Relaxed point defects in BaSi7P10 (P1)

Each is one defect in a periodic cell, named by the atoms that it adds and removes. Nearby atoms may have rearranged, and its site needn't be the most stable one. Unless it was free, the lattice is the bulk crystal's, which may come from another functional.

Ba in place of one P atom (Ba4P29Si21, charge -3), loosely relaxed in r2SCAN:
54
Lattice="-2.8246 -5.071 -7.6026 -7.4552 -2.7969 7.6208 -8.3735 7.8649 0.0056" pbc="T T T"
Si -5.915 -2.51 -6.259
P -8.069 -2.398 -5.64
P -4.773 -4.033 -4.934
Si -8.074 1.809 -4.801
Si -11.083 0.156 -4.23
Si -4.939 0.195 -4.193
P -10.195 2.234 -4.212
Si -8.038 -1.515 -3.592
P -13.177 0.473 -3.398
P -7.023 0.443 -3.343
Si -11.104 -3.204 -2.954
Si -4.835 -3.141 -2.889
P -10.108 -1.212 -2.74
P -3.879 -1.116 -2.729
P -9.08 5.124 -2.27
P -6.932 -2.764 -2.128
Si -10.105 3.106 -2.085
Si -7.986 -4.807 -1.864
P -10.188 -4.535 -1.367
P -12.209 3.38 -1.396
P -6.046 3.308 -1.328
P -9.26 1.593 -0.708
P -2.953 1.593 -0.625
P -15.504 1.587 -0.487
Ba -12.513 0.184 -0.078
Ba -5.994 0.269 -0.117
Ba -18.569 0.044 0.041
Si -10.43 -3.392 0.631
P -9.646 -1.297 0.581
Si -12.433 4.48 0.612
P -15.598 -1.479 0.683
P -3.068 -1.382 0.673
Si -6.092 4.353 0.703
Ba -7.197 -3.192 0.914
P -8.297 4.556 1.227
P -12.582 -3.173 1.259
Si -9.357 2.543 1.276
Si -15.974 1.786 1.675
P -9.682 -5.1 1.842
P -11.502 2.793 1.851
P -8.233 0.987 2.582
Si -9.415 -0.941 2.758
Si -3.144 -0.89 2.788
P -14.188 0.799 2.756
Si -5.926 -2.719 3.507
P -11.509 -0.526 3.522
P -5.216 -0.603 3.633
Si -9.321 -4.265 3.886
Si -11.409 3.564 3.954
P -8.201 -2.332 4.099
Si -14.418 1.853 4.71
P -13.366 3.813 5.058
P -10.323 2.316 5.464
Si -11.342 0.289 5.677

Ba in place of one P atom (Ba4P29Si21, charge +2, atomic moments summing to 0.5 μB), relaxed in r2SCAN:
54
Lattice="-2.8246 -5.071 -7.6026 -7.4552 -2.7969 7.6208 -8.3735 7.8649 0.0056" pbc="T T T"
Si -5.933 -2.551 -6.308
P -8.103 -2.397 -5.761
P -4.826 -4.041 -4.927
Si -8.183 1.928 -4.851
Si -11.157 0.22 -4.172
Si -4.855 0.158 -4.232
P -10.205 2.254 -3.902
Si -8.07 -1.537 -3.721
P -6.981 0.447 -3.566
P -13.225 0.457 -3.29
Si -11.219 -3.216 -2.894
Si -4.962 -3.115 -2.884
P -10.157 -1.246 -2.822
P -3.908 -1.141 -2.682
P -7.033 -2.674 -2.085
P -9.171 5.298 -2.055
Si -8.029 -4.735 -1.97
Si -10.269 3.357 -1.827
P -10.208 -4.574 -1.384
P -6.23 3.327 -1.37
P -12.437 3.345 -1.336
Ba -8.663 0.845 -1.074
P -3.031 1.583 -0.687
P -15.549 1.611 -0.634
Ba -10.282 -7.774 -0.027
Ba -12.746 -0.104 0.087
Ba -5.617 -0.18 0.192
Si -10.226 -3.538 0.646
P -9.477 -1.476 0.695
P -15.72 -1.4 0.652
Si -12.385 4.333 0.729
Si -6.161 4.391 0.667
P -2.97 -1.6 0.755
P -12.385 -3.321 1.263
P -6.183 -3.282 1.308
Si -15.593 2.568 1.336
P -8.323 4.7 1.268
Si -9.404 2.721 1.35
P -11.544 2.639 1.945
P -9.354 -5.134 1.966
P -8.252 1.104 2.596
P -14.498 1.079 2.698
Si -3.112 -0.945 2.845
Si -9.393 -0.842 2.782
Si -6.168 -2.596 3.446
P -5.223 -0.551 3.508
P -11.517 -0.541 3.478
Si -9.306 -4.176 3.988
Si -11.486 3.567 3.994
P -8.259 -2.197 4.233
Si -14.592 1.978 4.747
P -13.526 3.934 4.945
P -10.458 2.285 5.541
Si -11.484 0.241 5.632

Ba in place of one P atom (Ba4P29Si21, charge +4, atomic moments summing to 0.4 μB), loosely relaxed in r2SCAN:
54
Lattice="-2.8246 -5.071 -7.6026 -7.4552 -2.7969 7.6208 -8.3735 7.8649 0.0056" pbc="T T T"
Si -5.946 -2.448 -6.322
P -8.076 -2.2 -5.673
P -4.866 -3.973 -4.951
Si -8.039 1.749 -4.752
Si -11.128 0.167 -4.25
Si -4.812 0.197 -4.201
P -10.172 2.204 -4.204
Si -8.06 -1.406 -3.562
P -13.2 0.554 -3.379
P -6.895 0.482 -3.329
Si -11.161 -3.073 -2.917
Si -4.879 -3.082 -2.898
P -10.139 -1.098 -2.687
P -3.782 -1.135 -2.725
Si -8.117 -4.516 -2.057
Si -10.21 2.961 -2.054
P -9.178 5.007 -2.114
P -6.932 -2.625 -2.001
P -6.128 3.382 -1.477
P -10.268 -4.5 -1.434
P -12.352 3.348 -1.4
P -15.783 1.46 -1.062
P -9.338 1.47 -0.694
P -3.147 1.653 -0.679
Ba -6.281 0.445 -0.099
Ba -0.622 -0.223 -0.047
Ba -12.277 -0.039 -0.026
Si -11.395 4.424 0.367
Si -10.204 -3.528 0.615
Si -6.218 4.446 0.567
P -9.139 -1.595 0.749
P -15.576 -1.35 0.673
P -3.689 -1.425 0.755
Si -16.238 1.092 1.127
P -8.387 4.53 1.223
P -12.35 -3.241 1.274
Si -9.336 2.443 1.275
Ba -6.396 -3.426 1.458
P -9.228 -5.166 1.837
P -11.485 2.76 1.883
P -14.438 0.895 2.535
P -8.167 1.048 2.662
Si -9.284 -0.903 2.842
Si -3.188 -0.855 2.843
P -11.413 -0.513 3.445
P -5.317 -0.411 3.482
Si -11.363 3.626 3.934
Si -9.209 -4.364 3.962
P -8.165 -2.357 4.266
Si -14.63 1.867 4.594
P -13.448 3.733 4.747
Si -5.94 -2.148 4.767
P -10.377 2.392 5.512
Si -11.399 0.364 5.571

Si in place of one P atom (Ba6P59Si43, charge -1), relaxed in r2SCAN:
108
Lattice="-9.6109 5.069 7.6184 -11.1981 2.794 -7.5971 -5.2994 -10.6628 7.6231" pbc="T T T"
P -13.214 3.815 -4.925
Si -8.128 1.866 -4.817
Si -11.123 0.159 -4.171
P -10.226 2.226 -4.098
Si -14.272 -1.496 -3.603
P -6.989 0.492 -3.353
P -13.212 0.492 -3.345
P -10.113 -1.172 -2.675
P -15.371 5.122 -2.062
P -13.218 -2.746 -2.049
Si -16.397 3.078 -1.959
Si -10.178 3.092 -1.965
P -12.349 3.324 -1.366
P -15.529 1.564 -0.635
P -9.313 1.573 -0.642
Ba -16.513 -7.856 0.042
Ba -12.424 -0.019 0.031
Ba -6.245 0.003 0.025
Si -16.408 -3.52 0.706
Si -10.197 -3.486 0.682
P -15.655 -1.464 0.666
P -9.336 -1.451 0.67
P -3.2 -1.458 0.66
Si -18.563 4.355 0.701
Si -12.343 4.36 0.691
P -17.789 6.399 0.676
Si -12.44 -3.216 1.175
Si -13.412 -5.312 1.324
P -18.594 -3.314 1.295
P -6.153 -3.313 1.28
Si -15.556 2.525 1.336
Si -9.338 2.532 1.33
P -20.744 4.551 1.303
P -14.529 4.553 1.285
P -9.318 -5.149 1.942
P -15.575 -5.19 1.966
P -17.702 2.693 1.96
P -11.483 2.698 1.952
P -12.31 -6.841 2.673
P -20.665 1.024 2.698
P -14.442 1.019 2.671
P -8.228 1.037 2.682
Si -15.586 -0.945 2.793
Si -9.374 -0.923 2.781
Si -3.158 -0.935 2.784
Si -18.577 -2.636 3.439
Si -12.361 -2.624 3.399
Si -6.145 -2.638 3.426
Si -14.514 5.234 3.429
P -17.678 -0.57 3.507
P -11.456 -0.553 3.536
P -5.253 -0.566 3.5
Si -21.725 -4.277 4.023
Si -15.513 -4.268 4.002
Si -9.312 -4.274 4
Si -17.665 3.581 4.016
Si -11.445 3.591 4.005
P -20.66 -2.296 4.278
P -14.451 -2.289 4.274
P -8.23 -2.298 4.253
Si -12.378 -5.934 4.725
Si -6.166 -5.95 4.735
Si -14.533 1.911 4.729
Si -8.319 1.932 4.732
Si -18.602 -5.942 4.751
Si -20.758 1.909 4.759
P -17.571 -3.959 4.943
P -11.358 -3.95 4.945
P -5.131 -3.966 4.924
P -13.507 3.901 4.925
P -14.45 -5.536 5.537
P -8.238 -5.541 5.53
P -16.598 2.314 5.543
Si -17.623 0.27 5.643
P -10.379 2.345 5.553
Si -9.263 -7.579 5.65
Si -23.85 0.267 5.672
Si -11.398 0.297 5.652
P -11.434 -7.339 6.242
P -5.214 -7.344 6.241
P -13.573 0.526 6.244
P -7.368 0.529 6.238
P -19.77 0.531 6.252
P -8.396 -9.095 6.976
P -23.046 -1.284 6.986
P -16.755 -1.229 6.988
P -10.54 -1.219 6.983
Ba -13.683 -2.788 7.617
Ba -7.48 -2.801 7.626
Ba -19.922 -2.746 7.655
Si -11.421 -6.3 8.298
P -16.877 -4.254 8.283
P -10.647 -4.253 8.28
Si -13.584 1.564 8.3
Si -8.42 -8.133 8.946
P -13.603 -6.106 8.902
Si -16.793 -0.269 8.962
Si -10.578 -0.267 8.953
P -10.566 -7.961 9.564
P -12.727 -0.097 9.554
P -15.668 -1.777 10.298
Si -16.824 -3.724 10.406
Si -10.608 -3.729 10.405
Si -13.593 -5.426 11.046
P -18.919 -3.357 11.128
P -12.702 -3.356 11.119
P -15.682 -5.089 11.875
P -12.581 -6.751 12.549

One Ba vacancy (Ba5P60Si42, charge -2), relaxed in r2SCAN:
107
Lattice="-9.6109 5.069 7.6184 -11.1981 2.794 -7.5971 -5.2994 -10.6628 7.6231" pbc="T T T"
P -13.158 3.811 -4.947
Si -8.144 1.873 -4.845
Si -11.122 0.187 -4.216
P -10.233 2.256 -4.113
Si -14.269 -1.468 -3.611
P -13.204 0.51 -3.372
P -6.995 0.505 -3.36
P -10.124 -1.151 -2.7
P -13.224 -2.739 -2.072
P -15.377 5.12 -2.064
Si -16.401 3.078 -1.969
Si -10.163 3.059 -1.97
P -12.335 3.323 -1.369
P -15.537 1.568 -0.631
P -9.301 1.573 -0.609
Ba -12.447 0.017 0.012
Ba -6.202 0.017 0.007
P -3.204 -1.471 0.627
Si -16.397 -3.551 0.692
Si -10.198 -3.509 0.691
P -15.627 -1.488 0.671
P -9.411 -1.464 0.662
Si -18.562 4.401 0.694
Si -12.335 4.356 0.692
P -17.743 6.417 0.665
Si -13.424 -5.346 1.33
P -18.578 -3.323 1.279
P -12.381 -3.316 1.291
P -6.164 -3.327 1.277
Si -15.567 2.535 1.336
P -20.76 4.577 1.262
P -14.52 4.551 1.286
Si -9.336 2.538 1.356
P -15.576 -5.232 1.95
P -9.342 -5.173 1.954
P -17.712 2.715 1.954
P -11.476 2.719 1.985
P -12.296 -6.833 2.678
Si -3.132 -0.922 2.74
P -20.671 1.02 2.696
P -14.455 1.027 2.676
P -8.227 1.037 2.699
Si -15.584 -0.941 2.789
Si -9.372 -0.921 2.784
Si -18.576 -2.654 3.427
Si -12.362 -2.629 3.428
Si -6.135 -2.622 3.41
Si -14.517 5.236 3.431
P -17.679 -0.58 3.515
P -11.465 -0.565 3.51
P -5.23 -0.557 3.481
Si -21.742 -4.297 4.005
Si -15.509 -4.292 3.977
Si -9.295 -4.277 4.006
Si -17.67 3.596 4.011
Si -11.432 3.615 4.052
P -8.225 -2.295 4.243
P -20.662 -2.318 4.258
P -14.45 -2.306 4.265
Si -18.619 -5.965 4.725
Si -12.399 -5.941 4.733
Si -6.144 -5.943 4.746
Si -20.761 1.928 4.748
Si -14.535 1.925 4.736
Si -8.336 1.945 4.763
P -17.567 -3.981 4.923
P -11.356 -3.959 4.929
P -5.131 -3.947 4.912
P -13.515 3.912 4.937
P -14.462 -5.539 5.546
P -8.229 -5.542 5.534
P -16.606 2.325 5.54
Si -11.407 0.308 5.64
P -10.394 2.344 5.598
Si -9.269 -7.588 5.656
Si -23.854 0.275 5.671
Si -17.636 0.288 5.652
P -5.225 -7.375 6.232
P -11.44 -7.33 6.241
P -13.586 0.523 6.241
P -7.365 0.534 6.248
P -19.805 0.522 6.25
P -8.364 -9.095 6.94
P -22.878 -1.175 6.969
P -16.773 -1.23 6.978
P -10.558 -1.22 6.974
Ba -19.921 -2.812 7.649
Ba -13.691 -2.796 7.648
Ba -7.468 -2.793 7.626
Si -11.424 -6.311 8.307
P -16.876 -4.254 8.279
P -10.651 -4.26 8.276
Si -13.59 1.568 8.302
Si -8.385 -8.158 8.919
P -13.6 -6.106 8.935
Si -10.555 -0.247 8.944
Si -16.807 -0.275 8.953
P -10.536 -7.975 9.544
P -12.712 -0.095 9.557
P -15.696 -1.771 10.3
Si -16.81 -3.752 10.412
Si -10.61 -3.733 10.401
Si -13.607 -5.428 11.091
P -18.913 -3.362 11.125
P -12.699 -3.364 11.128
P -15.687 -5.061 11.929
P -12.567 -6.747 12.58
